Relaxed structures from a DFT study of an adlayer of N(CH3)2 on Si-terminated Mo5Si3(110)

They can include metastable forms and reference structures, such as a clean host or a free molecule. Learned potentials proposed many of the starting structures, and made any amorphous part.

A slab (C14H42Mo30N7Si24), relaxed in rev-vdW-DF2 with the first 21 atoms held:
117
Lattice="10.0396 0 0 -0.743 10.012 0 0 0 25" pbc="T T F"
Si 9.141 0.834 6
Si 7.344 2.503 6
Si 5.547 4.172 6
Si 3.75 5.84 6
Si 1.953 7.509 6
Si 0.156 9.178 6
Mo 6.842 0.161 7.01
Mo 1.4 1.508 7.01
Mo 3.248 3.498 7.01
Mo 7.846 4.845 7.01
Mo -0.346 6.835 7.01
Mo 4.251 8.183 7.01
Si 4.121 0.834 7.129
Si 0.527 4.172 7.129
Si 6.973 7.509 7.129
Mo 8.93 2.409 8.058
Mo 5.758 2.597 8.058
Mo 5.335 5.746 8.058
Mo 2.164 5.935 8.058
Mo 1.741 9.083 8.058
Mo 8.61 9.272 8.058
Si 0.797 0.797 9.404
Si 7.484 0.794 9.359
Mo 3.228 1.666 9.401
Mo 1.42 3.341 9.401
Si 3.852 4.209 9.404
Si 7.203 4.213 9.36
Mo -0.345 5.034 9.384
Mo 7.893 6.702 9.376
Mo 6.051 8.317 9.376
Mo 4.25 9.985 9.385
Si 0.366 7.527 9.477
Si 3.539 7.492 9.477
Mo 8.878 2.453 10.689
Mo 5.809 2.554 10.692
Mo 5.326 5.735 10.799
Mo 8.619 9.284 10.799
Mo 2.145 5.951 11.029
Mo 1.761 9.069 11.029
Si 4.15 0.837 11.629
Si 0.498 4.17 11.628
Si 6.973 7.509 11.587
Mo 6.846 0.226 11.786
Mo 1.382 1.567 11.829
Mo 3.264 3.444 11.828
Mo 7.842 4.78 11.787
Mo -0.486 6.861 11.899
Mo 4.391 8.158 11.9
Si 9.128 0.994 12.662
Si 5.559 4.016 12.662
Si 3.944 5.851 13.043
Si -0.037 9.168 13.04
Si 1.955 7.51 13.186
Si 7.34 2.501 13.293
N 2.321 2.507 13.543
N 8.458 5.841 13.532
N 5.492 9.178 13.532
H 3.04 0.595 13.91
H 1.597 4.419 13.907
H 6.496 6.559 13.888
H 7.454 8.458 13.888
H 5.231 0.902 14.085
H 9.48 4.112 14.075
H 0.397 5.604 14.106
H 3.513 9.434 14.099
C 9.464 5.173 14.333
C 4.49 9.851 14.334
C 2.904 1.531 14.438
C 1.759 3.492 14.443
C 7.312 6.057 14.408
C 6.639 8.964 14.407
H 6.948 5.073 14.742
H 7.004 9.948 14.738
H 3.857 1.884 14.846
N 4.337 5.662 14.786
N -0.423 9.36 14.781
H 0.217 1.434 14.913
H 0.825 3.139 14.896
H 4.464 3.579 14.925
N 1.955 7.511 15.032
H 9.415 7.316 15.112
H 4.53 7.709 15.106
N 7.337 2.499 15.165
H 2.24 1.374 15.296
H 2.453 3.666 15.272
H 7.595 6.625 15.301
H 6.356 8.399 15.302
H 9.275 5.287 15.409
H 1.93 5.426 15.423
H 1.981 9.598 15.412
H 4.674 9.726 15.41
C 0.106 0.551 15.544
H 5.337 1.883 15.631
H 9.338 3.116 15.598
C 4.562 4.465 15.553
C 4.686 6.776 15.636
C 9.263 8.253 15.636
C 1.735 6.369 15.914
C 2.173 8.657 15.909
H 9.124 0.558 15.961
H 5.583 4.469 15.973
H 5.734 6.693 15.97
H 8.215 8.342 15.971
C 6.313 2.011 16.085
C 8.37 2.992 16.07
H 0.718 6.353 16.342
H 3.189 8.674 16.339
H 0.799 0.619 16.411
H 3.869 4.392 16.419
H 8.079 3.959 16.533
H 6.612 1.047 16.55
H 4.096 6.78 16.565
H -0.187 8.251 16.566
H 2.412 6.424 16.781
H 1.495 8.609 16.775
H 8.511 2.28 16.905
H 6.184 2.728 16.918

A slab (C14H42Mo30N7Si24), relaxed in rev-vdW-DF2 with the first 21 atoms held:
117
Lattice="10.0396 0 0 -0.743 10.012 0 0 0 25" pbc="T T F"
Si 9.141 0.834 6
Si 7.344 2.503 6
Si 5.547 4.172 6
Si 3.75 5.84 6
Si 1.953 7.509 6
Si 0.156 9.178 6
Mo 6.842 0.161 7.01
Mo 1.4 1.508 7.01
Mo 3.248 3.498 7.01
Mo 7.846 4.845 7.01
Mo -0.346 6.835 7.01
Mo 4.251 8.183 7.01
Si 4.121 0.834 7.129
Si 0.527 4.172 7.129
Si 6.973 7.509 7.129
Mo 8.93 2.409 8.058
Mo 5.758 2.597 8.058
Mo 5.335 5.746 8.058
Mo 2.164 5.935 8.058
Mo 1.741 9.083 8.058
Mo 8.61 9.272 8.058
Si 0.799 0.798 9.404
Si 7.484 0.795 9.358
Mo 3.23 1.667 9.403
Mo 1.421 3.341 9.399
Si 3.854 4.21 9.404
Si 7.202 4.212 9.361
Mo -0.344 5.033 9.383
Mo 7.895 6.702 9.376
Mo 6.054 8.317 9.376
Mo 4.251 9.985 9.385
Si 0.368 7.526 9.476
Si 3.543 7.491 9.477
Mo 8.879 2.453 10.686
Mo 5.809 2.553 10.697
Mo 5.328 5.736 10.8
Mo 8.622 9.285 10.797
Mo 2.148 5.952 11.029
Mo 1.765 9.069 11.027
Si 4.151 0.835 11.631
Si 0.5 4.17 11.627
Si 6.978 7.508 11.586
Mo 6.849 0.224 11.783
Mo 1.381 1.572 11.829
Mo 3.262 3.449 11.827
Mo 7.844 4.779 11.79
Mo -0.482 6.859 11.896
Mo 4.395 8.157 11.903
Si 9.129 0.994 12.66
Si 5.559 4.019 12.663
Si -0.024 9.17 13.031
Si 3.954 5.854 13.052
Si 1.976 7.514 13.185
Si 7.337 2.499 13.29
N 2.319 2.516 13.543
N 8.471 5.84 13.533
N 5.507 9.176 13.533
H 3.044 0.606 13.91
H 1.596 4.428 13.908
H 6.509 6.555 13.896
H 7.471 8.453 13.878
H 5.286 0.912 14.107
H 9.521 4.123 14.061
H 0.413 5.63 14.104
H 3.534 9.467 14.102
C 9.486 5.182 14.327
C 4.52 9.859 14.343
C 2.944 1.555 14.426
C 7.328 6.054 14.413
C 6.659 8.959 14.4
C 1.788 3.511 14.451
H 6.967 5.069 14.746
H 7.026 9.943 14.733
H 3.924 1.911 14.755
N 4.357 5.671 14.794
N -0.4 9.368 14.771
H 0.287 1.442 14.891
H 4.517 3.589 14.947
H 0.88 3.162 14.96
N 1.966 7.517 15.031
H 9.417 7.328 15.112
H 4.534 7.72 15.108
N 7.325 2.489 15.163
H 2.52 3.704 15.24
H 2.337 1.422 15.33
H 7.613 6.622 15.306
H 6.378 8.393 15.296
H 9.297 5.284 15.405
H 1.94 5.434 15.434
H 1.994 9.605 15.399
H 4.701 9.718 15.417
C 0.152 0.567 15.527
H 9.333 3.1 15.544
C 4.595 4.481 15.57
C 4.697 6.79 15.641
C 9.275 8.269 15.632
H 5.33 1.878 15.679
H 9.169 0.596 15.939
C 1.746 6.38 15.919
C 2.185 8.668 15.902
C 8.377 2.987 16.042
H 5.612 4.503 15.998
H 5.746 6.716 15.975
H 8.229 8.369 15.968
C 6.318 2.012 16.107
H 0.728 6.366 16.346
H 3.2 8.686 16.334
H 0.843 0.624 16.396
H 3.896 4.401 16.432
H 8.099 3.961 16.5
H 6.625 1.053 16.577
H 4.108 6.792 16.57
H -0.174 8.264 16.561
H 2.421 6.439 16.787
H 1.506 8.625 16.767
H 8.533 2.284 16.882
H 6.208 2.74 16.934

A slab (C14H42Mo30N7Si24), relaxed in rev-vdW-DF2 with the first 21 atoms held:
117
Lattice="10.0396 0 0 -0.743 10.012 0 0 0 25" pbc="T T F"
Si 9.141 0.834 6
Si 7.344 2.503 6
Si 5.547 4.172 6
Si 3.75 5.84 6
Si 1.953 7.509 6
Si 0.156 9.178 6
Mo 6.842 0.161 7.01
Mo 1.4 1.508 7.01
Mo 3.248 3.498 7.01
Mo 7.846 4.845 7.01
Mo -0.346 6.835 7.01
Mo 4.251 8.183 7.01
Si 4.121 0.834 7.129
Si 0.527 4.172 7.129
Si 6.973 7.509 7.129
Mo 8.93 2.409 8.058
Mo 5.758 2.597 8.058
Mo 5.335 5.746 8.058
Mo 2.164 5.935 8.058
Mo 1.741 9.083 8.058
Mo 8.61 9.272 8.058
Si 0.771 0.814 9.396
Si 7.495 0.812 9.388
Mo 3.232 1.659 9.388
Mo 1.429 3.333 9.366
Si 3.883 4.188 9.422
Si 7.195 4.19 9.366
Mo -0.347 5.018 9.383
Mo 7.89 6.686 9.377
Mo 6.074 8.329 9.398
Mo 4.267 9.988 9.355
Si 0.341 7.517 9.455
Si 3.579 7.495 9.455
Mo 5.797 2.559 10.743
Mo 8.911 2.439 10.756
Mo 5.338 5.769 10.818
Mo 8.627 9.27 10.807
Mo 2.186 5.927 10.93
Mo 1.724 9.096 10.941
Si 4.199 0.776 11.573
Si 0.589 4.114 11.59
Si 7.017 7.484 11.612
Mo 6.835 0.136 11.825
Mo 1.439 1.521 11.811
Mo 7.886 4.862 11.756
Mo 3.202 3.519 11.872
Mo -0.39 6.896 11.899
Mo 4.25 8.223 11.916
Si 9.137 0.894 12.685
Si 5.534 4.104 12.665
Si 7.365 2.543 12.995
Si 1.946 7.504 13.038
Si 3.929 5.88 13.083
Si 0.072 9.23 13.15
H 4.427 1.618 13.505
N 8.838 5.601 13.521
N 2.454 2.261 13.576
N 5.367 9.177 13.64
H 0.781 4.965 13.833
H 7.116 7.991 13.817
H 9.567 3.669 13.854
C 3.539 1.469 14.124
C -0.238 4.699 14.138
H 6.888 6.075 14.083
H 5.587 7.14 14.06
H 3.326 0.388 14.163
C 6.106 8.075 14.244
H 5.704 1.099 14.377
C 7.815 5.77 14.544
H 1.064 3.444 14.648
C 5.863 0.1 14.745
H 0.777 1.712 14.696
C 1.538 2.488 14.697
H 2.477 4.509 14.677
N 7.391 2.644 14.805
N 1.871 7.465 14.812
H 7.756 9.486 14.804
N 4.263 5.54 14.9
H 5.531 3.604 15.047
H 7.646 4.792 15.002
H -0.118 6.894 14.958
N -0.204 9.546 14.963
H 9.172 1.58 15.123
H 3.814 1.82 15.134
H 3.865 7.951 15.125
H -0.283 4.745 15.237
H 8.11 6.475 15.341
H 6.209 8.19 15.332
H 6.765 0.162 15.368
C 3.222 4.701 15.443
H 4.294 9.813 15.4
C 8.542 9.186 15.499
C 6.289 3.069 15.634
C 0.762 6.967 15.592
C 8.422 2.148 15.681
H 2.064 2.456 15.66
C 2.932 7.904 15.681
H 8.434 8.115 15.731
H 2.354 0.296 15.777
H 3.626 3.735 15.802
H 6.185 5.922 15.795
C 5.127 5.92 16.027
H 0.993 5.983 16.032
H 5.805 2.209 16.148
H 2.736 8.888 16.13
C 0.613 10.005 16.076
H 8.935 2.977 16.218
H 2.719 5.169 16.309
H 6.647 3.74 16.437
H 0.53 7.622 16.439
H 8.36 9.725 16.442
H 7.994 1.488 16.459
H 4.897 6.894 16.483
H 3.037 7.205 16.524
H 0.875 0.859 16.572
H 4.986 5.17 16.821
H 0.715 9.241 16.867

A slab (C16H48Mo30N8Si24), relaxed in rev-vdW-DF2 with the first 21 atoms held:
126
Lattice="10.0396 0 0 -0.743 10.012 0 0 0 25" pbc="T T F"
Si 9.141 0.834 6
Si 7.344 2.503 6
Si 5.547 4.172 6
Si 3.75 5.84 6
Si 1.953 7.509 6
Si 0.156 9.178 6
Mo 6.842 0.161 7.01
Mo 1.4 1.508 7.01
Mo 3.248 3.498 7.01
Mo 7.846 4.845 7.01
Mo -0.346 6.835 7.01
Mo 4.251 8.183 7.01
Si 4.121 0.834 7.129
Si 0.527 4.172 7.129
Si 6.973 7.509 7.129
Mo 8.93 2.409 8.058
Mo 5.758 2.597 8.058
Mo 5.335 5.746 8.058
Mo 2.164 5.935 8.058
Mo 1.741 9.083 8.058
Mo 8.61 9.272 8.058
Si 3.66 7.489 9.311
Si 0.751 0.788 9.431
Mo 1.432 3.331 9.391
Si 3.908 4.153 9.408
Si 7.21 4.156 9.424
Mo -0.37 5.013 9.404
Mo 7.87 6.683 9.403
Si 0.257 7.582 9.383
Mo 6.108 8.358 9.379
Mo 4.285 9.996 9.366
Si 7.488 0.838 9.531
Mo 3.224 1.648 9.451
Mo 2.168 5.924 10.614
Mo 9.01 2.434 10.828
Mo 5.775 2.558 10.811
Mo 5.304 5.75 10.834
Mo 1.74 9.106 10.821
Mo 8.613 9.351 11.013
Si 4.34 0.655 11.645
Si 6.901 7.66 11.636
Si 0.565 4.209 11.657
Mo 4.218 8.061 11.677
Mo 1.473 1.551 11.844
Mo -0.372 6.817 11.751
Mo 3.207 3.662 11.856
Mo 7.778 4.974 11.861
Si 7.351 2.566 12.666
Si 1.964 7.223 12.655
Mo 5.856 9.993 12.838
Si 5.442 4.247 13.028
Si 0.399 9.25 13.055
Si 9.245 0.93 13.165
N 2.563 2.44 13.494
N 8.734 6.053 13.527
H 6.108 6.769 13.673
N 4.739 8.373 13.691
H 4.605 1.985 13.812
H 7.66 7.854 13.819
H 2.765 9.012 13.771
H 3.492 0.625 13.887
H 9.437 4.148 14.009
Si 3.038 5.61 13.972
C 3.619 1.668 14.145
H 0.644 2.729 14.252
H 1.667 4.133 14.332
H 0.549 5.467 14.304
C 5.453 7.316 14.348
C 1.665 3.039 14.449
C 9.531 5.176 14.367
C 8.321 7.176 14.358
C 3.551 8.724 14.456
H 9.18 7.776 14.608
H 4.73 6.537 14.665
H 7.643 2.205 14.79
H 7.371 5.031 14.765
N 0.781 9.079 14.842
N 6.461 0.456 14.851
H 5.918 2.454 14.86
N 5.433 4.339 14.891
N 9.325 0.985 15.028
H 0.96 6.99 15.025
H 3.198 7.862 15.021
H 3.667 9.554 15.131
H 3.581 1.74 15.231
C 6.716 1.821 15.222
H 6.016 7.636 15.235
H 1.629 1.091 15.318
H 7.857 6.857 15.304
H 7.476 9.208 15.252
H 9.219 5.232 15.425
H 1.931 2.82 15.488
H 9.324 3.068 15.536
C 6.658 4.765 15.537
H 3.572 3.634 15.639
C 0.883 7.877 15.64
C 1.816 0.134 15.771
C 8.232 9.792 15.774
C 4.598 3.77 15.946
N 2.846 5.807 15.856
C 9.467 2.084 15.985
H 9.074 9.142 15.976
H 2.859 0.069 16.131
H 1.014 4.716 16.091
H 7.101 3.978 16.174
H 6.478 5.628 16.205
H 5.161 8.802 16.165
C 5.311 9.877 16.151
H 6.8 1.954 16.314
H 4.981 2.808 16.323
H 0.031 7.755 16.346
H 1.774 7.944 16.273
H 5.124 0.336 16.529
H 0.395 2.088 16.518
H 4.693 6.718 16.477
H 1.193 0.054 16.681
C 1.82 5.16 16.668
H 8.568 0.061 16.755
H 8.701 1.998 16.774
H 4.61 4.44 16.811
C 3.69 6.494 16.835
H 6.814 0.093 16.909
H 3.233 7.445 17.187
H 2.257 4.361 17.31
H 1.358 5.895 17.356
H 3.809 5.874 17.746

A slab (C16H48Mo30N8Si24), relaxed in rev-vdW-DF2 with the first 21 atoms held:
126
Lattice="10.0396 0 0 -0.743 10.012 0 0 0 25" pbc="T T F"
Si 9.141 0.834 6
Si 7.344 2.503 6
Si 5.547 4.172 6
Si 3.75 5.84 6
Si 1.953 7.509 6
Si 0.156 9.178 6
Mo 6.842 0.161 7.01
Mo 1.4 1.508 7.01
Mo 3.248 3.498 7.01
Mo 7.846 4.845 7.01
Mo -0.346 6.835 7.01
Mo 4.251 8.183 7.01
Si 4.121 0.834 7.129
Si 0.527 4.172 7.129
Si 6.973 7.509 7.129
Mo 8.93 2.409 8.058
Mo 5.758 2.597 8.058
Mo 5.335 5.746 8.058
Mo 2.164 5.935 8.058
Mo 1.741 9.083 8.058
Mo 8.61 9.272 8.058
Si 3.671 7.473 9.297
Mo 4.277 9.984 9.349
Si 0.725 0.798 9.428
Mo 1.429 3.333 9.391
Si 3.884 4.144 9.426
Si 7.22 4.152 9.422
Mo -0.361 5.021 9.399
Mo 7.876 6.686 9.402
Si 0.267 7.585 9.374
Mo 6.114 8.357 9.382
Si 7.49 0.835 9.531
Mo 3.214 1.637 9.499
Mo 2.159 5.951 10.629
Mo 5.743 2.528 10.767
Mo 5.314 5.713 10.798
Mo 1.733 9.138 10.823
Mo 9.001 2.448 10.851
Mo 8.599 9.346 11.012
Si 6.879 7.635 11.65
Si 4.435 0.567 11.671
Si 0.559 4.222 11.659
Mo -0.402 6.866 11.732
Mo 4.183 8.038 11.651
Mo 1.476 1.567 11.822
Mo 7.786 4.958 11.843
Mo 3.173 3.719 11.918
Si 7.281 2.424 12.654
Si 1.933 7.274 12.674
Mo 5.9 9.744 12.935
Si 5.521 4.106 13.029
Si 9.156 0.905 13.099
Si 0.424 9.34 13.09
N 2.55 2.393 13.484
N 8.73 6.157 13.521
H 5.878 6.392 13.557
H 4.587 1.845 13.744
N 4.671 8.105 13.694
H 9.446 4.256 13.903
H 3.404 0.546 13.971
Si 2.666 5.476 14.041
H 7.211 7.569 13.954
H 2.824 9.025 13.995
C 3.595 1.6 14.127
H 0.991 3.597 14.135
H 0.589 5.508 14.226
C 5.174 6.891 14.223
C 9.54 5.263 14.305
H 4.334 6.131 14.285
C 8.154 7.205 14.364
H 8.771 8.103 14.402
C 1.615 2.796 14.514
H 8.294 3.13 14.636
C 3.628 8.602 14.581
H 0.94 1.972 14.765
H 7.491 4.973 14.835
N 9.197 1.259 14.885
N 5.613 4.122 14.867
H 0.482 7.062 14.851
N 0.748 9.135 14.897
H 6.257 1.934 14.958
N 6.023 9.894 15.038
H 3.606 1.767 15.201
H 5.555 6.953 15.237
H 3.187 7.788 15.158
H 3.986 9.367 15.262
C 8.838 2.548 15.388
H 2.131 3.126 15.423
H 9.274 5.279 15.371
H 8 6.836 15.387
C 6.246 1.079 15.64
H 3.704 3.555 15.585
C 6.736 4.702 15.559
C 0.619 7.857 15.563
H 9.708 3.126 15.748
H 1.906 1.026 15.826
H 8.721 9.382 15.841
C 4.717 3.698 15.927
N 2.539 5.586 15.896
H 5.199 0.914 15.974
H 6.773 8.114 15.959
C 1.316 9.977 15.959
C 9.316 0.423 16.06
H 6.436 5.602 16.134
H 1.523 7.643 16.137
C 6.07 8.928 16.135
H 2.392 9.788 16.092
H 0.762 4.428 16.156
H 8.181 2.45 16.26
H 7.156 4.013 16.311
H -0.219 7.856 16.295
H 5.075 2.784 16.428
H 5.088 8.503 16.41
H 4.344 6.6 16.451
H 6.778 1.346 16.576
H 8.425 0.535 16.686
H 0.089 0.791 16.703
H 4.698 4.461 16.713
C 1.526 4.948 16.725
C 3.379 6.302 16.854
H 0.853 9.696 16.918
H 6.402 9.43 17.058
H 2.879 7.21 17.256
H 1.986 4.21 17.42
H 1.013 5.702 17.358
H 3.578 5.662 17.735

A slab (C16H48Mo30N8Si24), relaxed in rev-vdW-DF2 with the first 21 atoms held:
126
Lattice="10.0396 0 0 -0.743 10.012 0 0 0 25" pbc="T T F"
Si 9.141 0.834 6
Si 7.344 2.503 6
Si 5.547 4.172 6
Si 3.75 5.84 6
Si 1.953 7.509 6
Si 0.156 9.178 6
Mo 6.842 0.161 7.01
Mo 1.4 1.508 7.01
Mo 3.248 3.498 7.01
Mo 7.846 4.845 7.01
Mo -0.346 6.835 7.01
Mo 4.251 8.183 7.01
Si 4.121 0.834 7.129
Si 0.527 4.172 7.129
Si 6.973 7.509 7.129
Mo 8.93 2.409 8.058
Mo 5.758 2.597 8.058
Mo 5.335 5.746 8.058
Mo 2.164 5.935 8.058
Mo 1.741 9.083 8.058
Mo 8.61 9.272 8.058
Si 0.285 7.517 9.344
Si 0.775 0.843 9.405
Si 7.463 0.822 9.402
Mo 3.22 1.665 9.4
Mo 1.429 3.351 9.383
Si 3.911 4.189 9.39
Si 7.189 4.171 9.442
Mo 9.652 4.988 9.358
Mo 7.859 6.673 9.352
Si 3.647 7.463 9.366
Mo 6.087 8.312 9.446
Mo 4.991 0.021 9.523
Mo 8.959 2.4 10.729
Mo 2.196 5.866 10.733
Mo 1.688 9.133 10.748
Mo 5.636 2.583 10.811
Mo 8.674 9.317 10.815
Mo 5.333 5.718 10.908
Si 0.409 4.251 11.597
Mo -0.355 6.862 11.614
Si 7.074 7.413 11.673
Mo 4.118 8.186 11.702
Mo 7.106 0.129 11.84
Si 3.98 0.804 11.832
Mo 3.219 3.441 11.808
Mo 1.301 1.525 11.929
Mo 7.713 4.884 12.051
Si 7.372 2.497 12.567
Si 1.858 7.432 12.585
Si 3.704 5.83 13.003
Si 5.383 3.957 13.129
Si 0.192 9.093 13.104
Si 9.187 1.037 13.229
N 6.683 8.32 13.208
N 3.866 9.846 13.371
N 2.2 2.719 13.532
H 4.619 7.787 13.545
H 1.416 4.649 13.642
H 6.763 0.253 13.749
H 0 5.382 13.945
H 8.401 7.362 13.888
C 5.706 0.518 14.019
H 5.586 1.597 13.958
H 9.505 3.694 14.03
C 5.623 7.739 13.981
H 5.824 6.676 14.135
C 7.784 8.231 14.133
H 2.59 0.84 14.235
N 8.005 5.164 14.156
H 8.38 9.126 14.186
C 1.87 3.905 14.282
H 2.095 9.064 14.259
C 9.322 4.707 14.436
C 2.858 1.852 14.485
H 3.94 1.984 14.473
C 3.126 9.283 14.504
H 2.805 4.327 14.63
H 1.466 6.35 14.646
H 7.473 2.772 14.781
H 3.556 8.331 14.808
N 5.475 3.504 14.923
N 3.561 6.209 14.914
H 5.526 8.252 14.943
N 0.273 8.745 15.027
H 5.728 0.252 15.081
N 9.014 1.075 15.077
H -0.467 6.753 15.071
H 7.39 8.105 15.137
H 1.258 3.735 15.173
H 0.597 2.342 15.313
H 6.329 5.21 15.383
C 7.362 5.545 15.388
C 2.225 6.36 15.43
H 3.151 9.96 15.368
H 2.521 2.075 15.507
C 6.646 2.873 15.493
H 9.549 4.693 15.516
H 7.375 6.614 15.621
H 6.626 9.807 15.617
C -0.267 7.588 15.726
H 1.713 0.57 15.852
H 6.371 1.877 15.859
C 9.786 1.997 15.881
H 3.653 4.091 15.925
H 2.15 7.329 15.944
C 8.208 0.336 16.044
H 5.413 6.373 16.044
C 4.601 3.594 16.095
C 4.348 6.537 16.113
C 0.731 9.57 16.13
H 9.182 2.864 16.206
H 7.868 5.08 16.249
H 1.967 5.585 16.186
H 8.851 7.84 16.283
H 7.005 3.418 16.381
H 4.188 7.598 16.413
H 4.402 2.581 16.498
H 0.424 7.243 16.513
H 1.623 9.12 16.623
H 8.085 9.618 16.596
H 7.805 1.023 16.808
H 0.116 1.523 16.804
H 5.131 4.137 16.9
H -0.036 9.615 16.925
H 3.977 5.946 16.971

A slab (C16H48Mo30N8Si24), relaxed in rev-vdW-DF2 with the first 21 atoms held:
126
Lattice="10.0396 0 0 -0.743 10.012 0 0 0 25" pbc="T T F"
Si 9.141 0.834 6
Si 7.344 2.503 6
Si 5.547 4.172 6
Si 3.75 5.84 6
Si 1.953 7.509 6
Si 0.156 9.178 6
Mo 6.842 0.161 7.01
Mo 1.4 1.508 7.01
Mo 3.248 3.498 7.01
Mo 7.846 4.845 7.01
Mo -0.346 6.835 7.01
Mo 4.251 8.183 7.01
Si 4.121 0.834 7.129
Si 0.527 4.172 7.129
Si 6.973 7.509 7.129
Mo 8.93 2.409 8.058
Mo 5.758 2.597 8.058
Mo 5.335 5.746 8.058
Mo 2.164 5.935 8.058
Mo 1.741 9.083 8.058
Mo 8.61 9.272 8.058
Mo 1.441 3.342 9.342
Si 0.787 0.829 9.421
Si 7.456 0.812 9.402
Mo 3.229 1.67 9.41
Si 3.916 4.201 9.398
Si 7.173 4.162 9.36
Mo 9.657 4.996 9.356
Mo 7.867 6.682 9.374
Si 0.285 7.507 9.408
Si 3.644 7.475 9.363
Mo 4.982 0.025 9.535
Mo 6.083 8.318 9.451
Mo 8.96 2.368 10.708
Mo 2.217 5.907 10.744
Mo 5.666 2.59 10.771
Mo 1.683 9.127 10.808
Mo 5.373 5.718 10.937
Mo 8.697 9.296 10.853
Si 0.538 4.172 11.531
Mo 7.831 4.866 11.716
Si 7.036 7.481 11.701
Mo 4.126 8.223 11.691
Mo 3.242 3.485 11.818
Mo -0.381 6.727 11.838
Mo 7.179 0.205 11.861
Si 3.975 0.843 11.855
Mo 1.3 1.609 11.955
Si 7.373 2.604 12.578
Si 1.905 7.411 12.648
Si 3.837 5.924 13.05
Si 0.198 9.112 13.066
Si 5.37 3.923 13.174
Si 9.222 1.108 13.285
N 6.708 8.442 13.258
N 4.605 0.005 13.432
N 8.727 5.435 13.533
N 2.194 2.867 13.568
H 4.594 8.06 13.55
H 0.053 3.821 13.672
H 6.739 0.411 13.812
H 1.55 4.89 13.806
H 8.543 7.72 13.906
H 5.603 1.776 13.96
H 6.95 6.39 13.967
C 5.576 8.036 14.025
C 5.694 0.701 14.081
H 2.528 0.941 14.166
C 9.389 4.393 14.274
H 5.689 7.011 14.334
C 7.766 8.394 14.251
H 2.123 9.136 14.269
C 2.026 4.077 14.352
H 8.228 9.349 14.441
C 2.805 1.935 14.484
H 3.888 2.046 14.505
C 7.645 5.738 14.453
C 3.127 9.425 14.546
H 8.642 3.669 14.596
H 3.024 4.41 14.61
H 7.103 4.825 14.672
H 1.791 6.622 14.849
H -0.181 6.702 14.876
H 3.605 8.513 14.906
H 5.478 8.646 14.924
N 0.317 8.75 14.932
H 7.359 2.646 14.959
N 3.835 6.233 14.975
N 5.447 3.591 15.058
H 5.674 0.511 15.162
N 9.054 1.241 15.159
H -0.174 4.801 15.181
H 7.367 8.035 15.201
H 1.509 3.91 15.307
H 3.826 0.105 15.399
H 0.591 2.586 15.363
H 7.993 6.135 15.421
H 2.442 2.103 15.507
C 2.571 6.483 15.603
C -0.099 7.523 15.588
H 7.356 0.032 15.706
H 1.553 0.624 15.749
C 6.625 3.019 15.679
H 5.771 5.882 15.859
C 9.842 2.155 15.964
C 0.654 9.614 16.044
C 8.236 0.507 16.129
H 3.586 4.087 16.083
C 4.808 6.353 16.068
H 8.986 7.659 16.13
C 4.52 3.551 16.204
H 2.606 7.405 16.214
H 6.324 2.154 16.291
H 2.25 5.673 16.298
H 9.223 2.971 16.383
H 7.118 3.731 16.376
H 0.615 7.246 16.378
H 4.975 7.411 16.362
H 4.288 2.503 16.478
H 1.565 9.25 16.567
H 8.076 9.73 16.639
H 0.259 1.653 16.834
H -0.141 9.596 16.809
H 7.895 1.193 16.922
H 4.403 5.873 16.972
H 5.033 3.974 17.084
